Relaxed point defects in ZnSePb2F4 (Pmn21)

Each is one defect in a periodic cell, named by the atoms that it adds and removes. Nearby atoms may have rearranged, and its site needn't be the most stable one. Unless it was free, the lattice is the bulk crystal's, which may come from another functional.

O in place of one F atom (F63OPb32Se16Zn16, charge -1), relaxed in r2SCAN:
128
Lattice="-8.3447 0 5.8849 8.3447 0 5.8849 0 24.5715 0" pbc="T T T"
Zn 0 21.777 0.206
Pb -0.003 5.007 0.699
Pb -0.002 9.134 0.693
Pb -0.002 13.324 0.674
Pb -0.001 17.559 0.742
F -0.002 7.05 2.103
F -2.068 9.196 2.141
F 2.063 9.196 2.138
F -0.001 15.502 2.116
F -2.087 17.56 2.147
F 2.085 17.56 2.147
F -0.003 11.261 2.154
F -2.084 13.358 2.163
F 2.08 13.358 2.162
F -2.038 4.598 2.355
F 2.035 4.599 2.356
F -0.001 19.139 2.59
Zn -2.07 23.643 2.931
Zn 2.081 23.642 2.927
Zn -2.084 2.782 3.163
Zn 2.084 2.784 3.165
Pb -2.089 11.217 3.622
Pb 2.085 11.216 3.623
Pb -2.085 15.419 3.648
Pb 2.082 15.419 3.648
Pb -2.087 19.568 3.657
Pb 2.084 19.569 3.657
Pb -1.944 6.978 3.794
Pb 1.938 6.978 3.795
Se -4.165 23.509 4.349
Se 4.174 23.506 4.347
Se -4.172 2.845 4.395
Se 4.174 2.845 4.395
Se 0 2.862 4.403
Se 0.005 23.535 4.363
F -6.275 9.107 5.05
F 6.271 9.108 5.049
F -4.183 7.031 5.145
O -0.002 7.021 5.125
F 4.176 7.03 5.148
F -2.113 9.116 5.067
F 2.112 9.116 5.066
F -4.171 11.275 5.102
F -0.003 11.265 5.076
F 4.165 11.275 5.102
F -6.268 13.36 5.097
F -2.094 13.356 5.103
F 2.091 13.356 5.103
F 6.265 13.359 5.096
F -4.175 15.418 5.077
F -0.002 15.425 5.073
F 4.172 15.419 5.077
F -6.26 17.536 5.067
F -2.088 17.537 5.07
F 2.086 17.537 5.069
F 6.258 17.537 5.066
F -4.173 19.939 5.302
F 0 19.942 5.304
F 4.172 19.938 5.302
F -2.161 5.304 5.492
F 2.154 5.303 5.49
F -6.264 5.388 5.497
F 6.258 5.384 5.494
Zn -4.162 0.914 5.868
Zn 4.177 0.911 5.865
Zn 0.006 0.951 5.903
Zn -4.171 21.772 6.095
Zn 0.001 21.778 6.091
Zn 4.174 21.773 6.095
Pb -0.004 5.124 6.507
Pb -0.004 8.984 6.497
Pb -4.206 5.005 6.641
Pb 4.199 5.005 6.64
Pb -4.189 9.115 6.604
Pb 4.183 9.113 6.604
Pb -4.178 13.32 6.557
Pb -0.002 13.3 6.567
Pb 4.174 13.319 6.556
Pb -4.176 17.558 6.629
Pb -0.002 17.556 6.627
Pb 4.173 17.558 6.629
Se -6.253 1.03 7.294
Se -2.086 1.038 7.304
Se 2.094 1.037 7.302
Se 6.265 1.028 7.292
Se -6.259 21.696 7.333
Se -2.085 21.698 7.334
Se 2.088 21.699 7.333
Se 6.261 21.697 7.335
F -4.075 7.052 7.945
F 4.07 7.051 7.948
F -2.124 9.174 8.026
F 2.122 9.174 8.028
F -4.175 11.263 8.045
F 4.172 11.265 8.044
F -2.101 13.363 8.036
F 2.097 13.363 8.036
F -4.176 15.507 8.006
F -0.001 15.502 7.999
F 4.173 15.507 8.007
F -2.089 17.561 8.03
F 2.085 17.561 8.029
F -0.005 7.094 8.095
F -0.002 11.352 8.11
F -2.142 4.648 8.273
F 2.139 4.648 8.272
F -4.175 19.143 8.471
F -0.001 19.141 8.472
F 4.172 19.143 8.472
Zn -2.079 23.646 8.811
Zn 2.094 23.648 8.81
Zn -2.089 2.809 9.034
Zn 2.091 2.81 9.034
Pb -2.076 11.204 9.484
Pb 2.072 11.204 9.483
Pb -2.088 15.417 9.526
Pb 2.085 15.417 9.526
Pb -2.088 19.569 9.538
Pb 2.085 19.568 9.539
Pb -2.118 6.996 9.575
Pb 2.114 6.997 9.575
Se 0.005 23.52 10.23
Se 0.001 2.854 10.266
F -0.005 7.025 11.005
F -0.002 11.253 11.006
F -0.002 15.421 10.961
F -0.001 19.941 11.188
Zn 0.011 0.925 11.75

O in place of one F atom (F63OPb32Se16Zn16, charge +1), relaxed in r2SCAN:
128
Lattice="-8.3447 0 5.8849 8.3447 0 5.8849 0 24.5715 0" pbc="T T T"
Zn 0.003 21.768 0.137
Pb -0.001 5.005 0.708
Pb -0.002 9.122 0.725
Pb -0.002 13.3 0.76
Pb 0 17.498 0.836
F 2.099 17.199 1.965
F -2.099 17.327 2.043
F -0.001 7.032 2.125
F -2.088 9.163 2.158
F 2.084 9.161 2.156
F -0.001 11.232 2.207
F -2.088 13.332 2.222
F 2.082 13.345 2.224
F -0.027 15.477 2.217
F -2.04 4.627 2.354
F 2.043 4.623 2.355
Zn -2.124 23.698 2.78
Zn 2.154 23.695 2.77
F 0.049 18.901 2.863
F 3.995 18.923 2.867
Zn -2.082 2.789 3.11
Zn 2.093 2.788 3.117
Pb -2.087 6.979 3.688
Pb 2.085 6.978 3.688
Pb -2.092 11.2 3.671
Pb 2.087 11.2 3.671
Pb -2.112 15.415 3.666
Pb 2.109 15.419 3.67
Pb -1.964 19.712 3.868
Pb 1.96 19.792 3.932
Se 0.017 23.663 4.105
Se 0.002 2.67 4.348
Se -4.129 23.526 4.326
Se 4.14 23.517 4.334
Se -4.154 2.886 4.351
Se 4.164 2.878 4.356
O 0.01 21.888 4.462
F -1.991 17.547 5.035
F 1.985 17.575 5.026
F -4.16 7 5.105
F -0.001 6.986 5.098
F 4.157 6.998 5.106
F -6.254 9.052 5.081
F -2.085 9.065 5.082
F 2.083 9.066 5.08
F 6.251 9.052 5.08
F -0.002 11.185 5.145
F -6.265 13.361 5.147
F -0.005 15.341 5.115
F -6.111 17.584 5.134
F -4.186 11.236 5.161
F 4.18 11.236 5.161
F -2.099 13.297 5.183
F 2.094 13.29 5.185
F 6.264 13.356 5.151
F -4.194 15.432 5.218
F 4.182 15.426 5.205
F 6.113 17.564 5.156
F -4.144 19.975 5.332
F 4.174 19.96 5.373
F -2.082 5.339 5.469
F 2.081 5.337 5.468
F -6.253 5.409 5.513
F 6.251 5.405 5.512
F -0.011 19.569 5.723
Zn 4.134 0.944 5.817
Zn -4.12 0.951 5.812
Zn 0.002 0.876 5.996
Zn -4.177 21.833 6.112
Zn 4.195 21.832 6.128
Zn -0.01 21.502 6.366
Pb -0.001 4.95 6.573
Pb -4.165 4.991 6.585
Pb 4.162 4.989 6.586
Pb -4.175 9.119 6.616
Pb -0.002 9.091 6.603
Pb 4.172 9.118 6.617
Pb -0.001 13.249 6.636
Pb -4.147 13.304 6.624
Pb 4.143 13.302 6.622
Pb 0.001 17.315 6.568
Pb -4.18 17.5 6.727
Pb 4.173 17.511 6.729
Se -6.213 1.096 7.2
Se 6.227 1.092 7.199
Se -2.091 1.006 7.312
Se 2.102 1.015 7.303
Se -6.269 21.643 7.329
Se 6.283 21.652 7.335
Se -2.136 21.671 7.435
Se 2.133 21.677 7.415
F -4.176 7.018 8.013
F -0.001 6.958 7.983
F 4.175 7.017 8.012
F -2.086 9.152 8.053
F 2.082 9.153 8.052
F -4.164 11.209 8.094
F -0.002 11.188 8.09
F 4.16 11.207 8.092
F -2.096 13.314 8.132
F 2.095 13.316 8.131
F 0.002 15.324 8.139
F -4.062 15.489 8.1
F 4.08 15.498 8.095
F -2.073 4.62 8.205
F 2.074 4.621 8.206
F -1.866 17.733 8.2
F 1.852 17.756 8.198
F 4.298 18.974 8.709
Zn -2.084 23.649 8.877
Zn 2.103 23.657 8.853
Zn -2.084 2.799 9.026
Zn 2.09 2.8 9.026
Pb -2.089 6.985 9.577
Pb 2.087 6.986 9.576
Pb -2.09 11.192 9.556
Pb 2.087 11.194 9.556
Pb -2.074 15.385 9.628
Pb 2.071 15.392 9.631
Pb -2.301 19.538 9.694
Pb 2.278 19.565 9.698
Se 0.01 23.552 10.235
Se 0.004 2.895 10.254
F -0.002 7.023 10.972
F -0.017 19.984 10.993
F -0.001 11.243 11.051
F 0.008 15.469 11.108
Zn 0.006 0.955 11.727

O in place of one F atom (F63OPb32Se16Zn16, atomic moments summing to 0.7 μB), relaxed in r2SCAN:
128
Lattice="-8.3447 0 5.8849 8.3447 0 5.8849 0 24.5715 0" pbc="T T T"
Zn 0.009 0.943 0.037
Zn -0.001 21.761 0.209
Pb -0.002 5.022 0.712
Pb -0.001 9.16 0.701
Pb 0 13.357 0.678
Pb 0 17.557 0.709
F 0 7.036 2.122
F -2.088 9.163 2.14
F 2.085 9.162 2.14
F 0.001 15.474 2.099
F -2.06 17.52 2.133
F 2.059 17.519 2.131
F 0 11.225 2.162
F -2.078 13.329 2.169
F 2.077 13.329 2.169
F -2.085 4.604 2.345
F 2.084 4.601 2.344
F 0 19.221 2.457
Zn -2.068 23.641 2.993
Zn 2.071 23.65 3.002
Zn -2.079 2.798 3.17
Zn 2.082 2.795 3.169
Pb -2.084 11.249 3.625
Pb 2.083 11.249 3.626
Pb -2.086 15.444 3.642
Pb 2.087 15.445 3.641
Pb -2.087 7.024 3.687
Pb 2.085 7.025 3.687
Pb -1.953 19.607 3.749
Pb 1.949 19.612 3.749
Se 0.003 2.824 4.42
Se -4.172 2.854 4.402
Se 4.176 2.852 4.401
Se -4.176 23.531 4.374
Se 0.004 23.483 4.41
Se 4.185 23.533 4.372
F 0.001 15.384 5.038
F -6.256 17.55 5.047
F 6.256 17.55 5.047
F -2.09 17.568 5.018
F 2.092 17.574 5.012
F -4.173 7.018 5.085
F -0.001 7.02 5.087
F 4.171 7.017 5.084
F -6.262 9.076 5.055
F -2.086 9.076 5.058
F 2.085 9.076 5.058
F 6.261 9.075 5.055
F -4.179 11.229 5.107
F -0.001 11.212 5.097
F 4.177 11.229 5.107
F -2.1 13.338 5.107
F 2.101 13.337 5.106
F -6.27 13.351 5.084
F 6.27 13.351 5.084
F -4.162 15.394 5.086
F 4.16 15.395 5.087
O 0.008 19.781 5.21
F -4.159 19.946 5.33
F 4.147 19.946 5.325
F -6.259 5.427 5.517
F -2.088 5.422 5.512
F 2.086 5.422 5.512
F 6.256 5.427 5.517
Zn -4.158 0.919 5.89
Zn 0.007 0.882 5.913
Zn 4.195 0.92 5.894
Zn 0.006 21.521 6.046
Zn -4.161 21.767 6.11
Zn 4.166 21.767 6.106
Pb 0 17.772 6.534
Pb -4.174 5.02 6.595
Pb -0.002 5.014 6.591
Pb 4.17 5.02 6.595
Pb -4.176 9.163 6.591
Pb -0.001 9.165 6.586
Pb 4.175 9.163 6.591
Pb -4.176 13.368 6.551
Pb 0 13.394 6.569
Pb 4.176 13.369 6.551
Pb -4.206 17.599 6.67
Pb 4.205 17.599 6.67
Se -6.246 1.023 7.322
Se -2.08 1.028 7.315
Se 2.097 1.029 7.31
Se 6.266 1.026 7.324
Se -2.077 21.722 7.332
Se 2.084 21.725 7.333
Se 6.261 21.75 7.332
Se -6.259 21.762 7.334
F -4.174 7.035 8.004
F 0 7.032 8.006
F 4.173 7.034 8.003
F -2.09 9.163 8.024
F 2.088 9.163 8.024
F -4.172 11.215 8.048
F 0 11.232 8.047
F 4.171 11.215 8.048
F -2.109 13.331 8.039
F 2.108 13.331 8.039
F -4.166 15.488 7.991
F 4.168 15.489 7.991
F -2.101 17.599 8.048
F 2.099 17.597 8.045
F 0 15.345 8.097
F -2.085 4.608 8.226
F 2.084 4.608 8.228
F -0.002 19.264 8.418
F -4.201 19.168 8.462
F 4.197 19.165 8.464
Zn -2.06 23.634 8.835
Zn 2.075 23.637 8.832
Zn -2.083 2.797 9.044
Zn 2.087 2.795 9.042
Pb -2.086 11.253 9.499
Pb 2.085 11.253 9.499
Pb -2.072 15.445 9.507
Pb 2.072 15.445 9.506
Pb -2.126 19.565 9.522
Pb 2.123 19.565 9.521
Pb -2.087 7.023 9.57
Pb 2.085 7.024 9.57
Se 0.003 2.859 10.291
Se 0.006 23.552 10.267
F -0.001 7.021 10.971
F -0.001 11.224 10.994
F 0 15.41 10.977
F 0.002 19.958 11.177
